Relaxed structures from a DFT study of these cases:
- Pd in place of one Al atom in the top plane of the Al/Sc-terminated Al3Sc(111) surface
- Pd in place of one Al atom 2.5 Å below the Al/Sc-terminated Al3Sc(111) surface
- Pd in place of one Al atom 4.9 Å below the Al/Sc-terminated Al3Sc(111) surface

They can include metastable forms, forms that only their symmetry keeps from distorting, and reference structures, such as a clean host or a free molecule. Many lattices were held, and may come from another functional. Learned potentials proposed many of the starting structures, and made any amorphous part.

A slab (53 Al, 1 Pd and 18 Sc atoms), relaxed in rev-vdW-DF2 with the first 24 atoms held:
72
Lattice="10.0212 0 0 -5.0106 8.6786 0 0 0 25.3" pbc="T T F"
Sc 3.34 0 5.5
Al 8.351 0 5.5
Al 0.835 1.446 5.5
Al 5.846 1.446 5.5
Sc -1.67 2.893 5.5
Al 3.34 2.893 5.5
Al 0.835 4.339 5.5
Al 5.846 4.339 5.5
Al -1.67 5.786 5.5
Sc 3.34 5.786 5.5
Al -4.176 7.232 5.5
Al 0.835 7.232 5.5
Al 1.67 0 7.862
Sc 6.681 0 7.862
Al -0.835 1.446 7.862
Al 4.176 1.446 7.862
Sc 1.67 2.893 7.862
Al 6.681 2.893 7.862
Al -0.835 4.339 7.862
Al 4.175 4.339 7.862
Sc -3.34 5.786 7.862
Al 1.67 5.786 7.862
Al -0.835 7.232 7.862
Al 4.175 7.232 7.862
Sc 0 0.002 10.239
Al 5.013 0.003 10.239
Al 7.518 1.45 10.237
Al 2.503 1.454 10.241
Al 0.007 2.892 10.241
Sc 5.012 2.894 10.239
Al -2.51 4.345 10.241
Al 2.507 4.34 10.238
Sc 0 5.786 10.239
Al 5.018 5.788 10.241
Al -2.506 7.234 10.238
Al 2.507 7.235 10.239
Sc 3.34 0.008 12.622
Al 8.36 0.002 12.602
Al 0.835 1.442 12.619
Al 5.843 1.455 12.602
Sc -1.667 2.898 12.619
Al 3.341 2.898 12.61
Al 0.844 4.334 12.602
Al 5.842 4.337 12.619
Al -1.679 5.79 12.602
Sc 3.347 5.789 12.621
Al -4.171 7.235 12.61
Al 0.827 7.217 12.603
Sc 1.659 8.659 14.913
Al 1.7 0.009 15.037
Al 4.162 1.45 15.022
Al 9.171 1.469 15.023
Sc 1.671 2.904 14.964
Al 6.709 2.89 15.023
Al -0.831 4.347 14.993
Al 4.169 4.369 15.036
Sc -3.33 5.792 14.964
Al 1.705 5.777 15.007
Al 4.186 7.221 15.021
Al -0.86 7.258 15.007
Pd 7.495 1.41 17.112
Sc 0 5.786 17.291
Sc 0.01 0.013 17.351
Al 5.007 0.007 17.405
Sc 5.017 2.908 17.351
Al 2.513 7.232 17.405
Al 2.515 1.443 17.514
Al -0.065 2.903 17.45
Al -2.464 4.288 17.451
Al 2.515 4.372 17.546
Al 5.003 5.792 17.513
Al -2.481 7.257 17.547

A slab (53 Al, 1 Pd and 18 Sc atoms), relaxed in rev-vdW-DF2 with the first 24 atoms held:
72
Lattice="10.0212 0 0 -5.0106 8.6786 0 0 0 25.3" pbc="T T F"
Sc 3.34 0 5.5
Al 8.351 0 5.5
Al 0.835 1.446 5.5
Al 5.846 1.446 5.5
Sc -1.67 2.893 5.5
Al 3.34 2.893 5.5
Al 0.835 4.339 5.5
Al 5.846 4.339 5.5
Al -1.67 5.786 5.5
Sc 3.34 5.786 5.5
Al -4.176 7.232 5.5
Al 0.835 7.232 5.5
Al 1.67 0 7.862
Sc 6.681 0 7.862
Al -0.835 1.446 7.862
Al 4.176 1.446 7.862
Sc 1.67 2.893 7.862
Al 6.681 2.893 7.862
Al -0.835 4.339 7.862
Al 4.175 4.339 7.862
Sc -3.34 5.786 7.862
Al 1.67 5.786 7.862
Al -0.835 7.232 7.862
Al 4.175 7.232 7.862
Sc 0.006 0.006 10.243
Al 5.012 -0.001 10.239
Al 2.51 1.449 10.236
Al 7.512 1.44 10.223
Al 0.012 2.896 10.239
Sc 5.013 2.901 10.243
Al 2.502 4.34 10.243
Al -2.508 4.351 10.239
Al 5.011 5.791 10.236
Al -2.502 7.23 10.243
Al 2.504 7.233 10.239
Sc -0.003 5.781 10.253
Al 8.353 0.002 12.603
Al 5.846 1.45 12.604
Al 0.838 1.458 12.62
Al 3.341 2.9 12.604
Sc 8.338 2.87 12.552
Al 5.854 4.347 12.62
Sc 3.335 5.791 12.617
Al -4.169 7.237 12.604
Al 0.84 7.241 12.612
Sc -1.663 8.677 12.617
Al 0.791 4.348 12.685
Al -1.641 5.752 12.684
Sc 6.694 0.023 14.938
Al 1.711 0.004 15
Al 4.19 1.412 15.009
Al -0.837 1.561 14.989
Sc 1.725 2.869 14.973
Al 6.78 2.948 14.988
Pd -0.811 4.38 14.998
Al 4.159 4.377 15
Al 1.644 5.764 15.029
Sc 6.633 5.821 14.973
Al -0.841 7.198 15.029
Al 4.139 7.228 15.009
Sc 0.008 0.036 17.26
Sc 5.039 2.917 17.26
Al -0.021 2.955 17.387
Al -2.44 4.351 17.385
Sc 0.023 5.824 17.403
Al 5.018 0.03 17.49
Al 2.548 1.449 17.48
Al 7.529 1.468 17.491
Al 2.542 4.381 17.512
Al 4.993 5.823 17.48
Al -2.487 7.284 17.511
Al 2.53 7.253 17.49

A slab (53 Al, 1 Pd and 18 Sc atoms), relaxed in rev-vdW-DF2 with the first 24 atoms held:
72
Lattice="10.0212 0 0 -5.0106 8.6786 0 0 0 25.3" pbc="T T F"
Sc 3.34 0 5.5
Al 8.351 0 5.5
Al 0.835 1.446 5.5
Al 5.846 1.446 5.5
Sc -1.67 2.893 5.5
Al 3.34 2.893 5.5
Al 0.835 4.339 5.5
Al 5.846 4.339 5.5
Al -1.67 5.786 5.5
Sc 3.34 5.786 5.5
Al -4.176 7.232 5.5
Al 0.835 7.232 5.5
Al 1.67 0 7.862
Sc 6.681 0 7.862
Al -0.835 1.446 7.862
Al 4.176 1.446 7.862
Sc 1.67 2.893 7.862
Al 6.681 2.893 7.862
Al -0.835 4.339 7.862
Al 4.175 4.339 7.862
Sc -3.34 5.786 7.862
Al 1.67 5.786 7.862
Al -0.835 7.232 7.862
Al 4.175 7.232 7.862
Al 5.017 0.003 10.24
Al 2.504 1.453 10.24
Al 7.517 1.453 10.24
Al 0.001 2.898 10.229
Sc 4.996 2.868 10.184
Al 2.51 4.344 10.24
Sc -0.005 5.789 10.239
Al -2.503 7.235 10.236
Al 2.51 7.236 10.229
Sc -5.005 8.676 10.239
Al 7.471 4.344 10.3
Al 5.037 5.749 10.3
Sc 3.348 0.014 12.611
Al 8.364 0.009 12.6
Al 0.859 1.432 12.607
Al 5.853 1.549 12.591
Sc -1.606 2.868 12.611
Al 3.426 2.951 12.591
Al 0.836 4.355 12.6
Pd 5.862 4.368 12.614
Al -1.737 5.751 12.618
Sc 3.286 5.829 12.61
Al 0.811 7.247 12.607
Al 5.848 7.157 12.618
Sc 6.684 0.022 14.929
Sc 1.687 2.907 14.929
Al 6.692 2.944 14.922
Al 4.214 4.375 14.922
Al 1.701 0.02 14.999
Al 4.162 1.423 15.012
Al -0.849 1.491 15.016
Al -0.842 4.323 15.006
Sc -3.315 5.83 15.045
Al 1.715 5.796 15.016
Al 4.165 7.218 15.006
Al -0.834 7.269 14.999
Sc 0.007 0.01 17.286
Sc 5.02 2.91 17.258
Sc 0.004 5.797 17.286
Al 5.014 0.021 17.493
Al 2.522 1.46 17.494
Al 7.535 1.475 17.506
Al -0.002 2.904 17.504
Al -2.474 4.301 17.466
Al 2.52 4.371 17.506
Al 4.96 5.794 17.465
Al 2.516 7.236 17.505
Al -2.467 7.3 17.508
